Relaxed point defects in Nb3N2 (C2/m)

Each is one defect in a periodic cell, named by the atoms that it adds and removes. Nearby atoms may have rearranged, and its site needn't be the most stable one. Unless it was free, the lattice is the bulk crystal's, which may come from another functional.

One N vacancy (N31Nb48), relaxed in r2SCAN:
79
Lattice="10.6867 0 0.0176 -3.5504 0 10.1545 -3.5682 -9.1406 -5.0861" pbc="T T T"
N 4.46 -9.118 -5.051
Nb -2.71 -9.129 -3.849
Nb -0.013 -7.608 -3.839
Nb 5.329 -7.61 -3.776
N -1.766 -7.664 -2.544
N 3.541 -7.664 -2.533
N 0.888 -6.052 -2.539
N 3.557 -4.58 -2.522
Nb -3.554 -7.61 -1.301
Nb -0.878 -6.101 -1.268
Nb 4.453 -6.111 -1.259
Nb -0.886 -3.035 -1.255
Nb 4.466 -3.046 -1.255
Nb 4.485 -9.129 -1.228
Nb 1.788 -7.608 -1.238
Nb 1.815 -4.572 -1.208
Nb 7.141 -4.582 -1.246
N -2.685 -9.118 -0.026
N -0.014 -4.572 -0.002
N 5.332 -4.577 0
N 2.676 -0.006 0.005
Nb -4.51 -9.114 1.206
Nb 0.844 -9.138 1.236
Nb -1.796 -7.601 1.229
Nb 3.526 -7.593 1.24
Nb 0.868 -6.108 1.247
Nb -1.831 -4.554 1.213
Nb 3.506 -4.575 1.223
Nb 0.873 -3.037 1.244
Nb 6.224 -3.037 1.244
Nb 3.536 -1.562 1.237
Nb 6.189 0 1.24
Nb 6.199 -6.093 1.253
Nb 8.875 -1.533 1.267
N 4.456 -9.123 2.547
N -3.557 -7.649 2.519
N 4.456 -6.056 2.547
N -0.888 -6.042 2.539
N -3.557 -4.57 2.532
N 1.781 -4.57 2.545
N -0.888 -3.086 2.539
N 4.456 -3.103 2.547
N 1.791 -1.487 2.54
N -0.888 -0.016 2.539
N 4.456 -0.015 2.547
N 1.782 -7.649 2.558
N 7.12 -1.487 2.555
Nb -2.619 -9.138 3.841
Nb -5.301 -7.593 3.837
Nb 0.021 -7.601 3.848
Nb -2.643 -6.108 3.83
Nb 2.713 -6.093 3.841
Nb -2.648 -3.037 3.833
Nb 0.037 -1.533 3.828
Nb 2.735 -9.114 3.871
Nb 0.055 -4.554 3.864
Nb 5.406 -4.575 3.872
Nb 2.688 -3.037 3.851
Nb 5.376 -1.562 3.858
Nb 2.722 0 3.855
N -1.761 -4.572 5.079
N 3.58 -4.577 5.095
N 6.236 -0.006 5.09
Nb -0.897 -6.101 6.345
Nb -3.59 -4.572 6.285
Nb 1.77 -4.582 6.341
Nb -0.889 -3.035 6.332
Nb 4.445 -3.046 6.35
Nb 1.76 -1.543 6.318
Nb 7.115 -1.549 6.334
Nb 4.459 -6.111 6.354
N -5.332 -4.58 7.599
N -2.663 -3.106 7.616
N 2.681 -3.087 7.625
N 0.002 -1.474 7.616
N 5.359 -1.474 7.633
N 2.681 -0.016 7.625
Nb -1.754 -1.549 8.916
Nb 3.601 -1.543 8.931
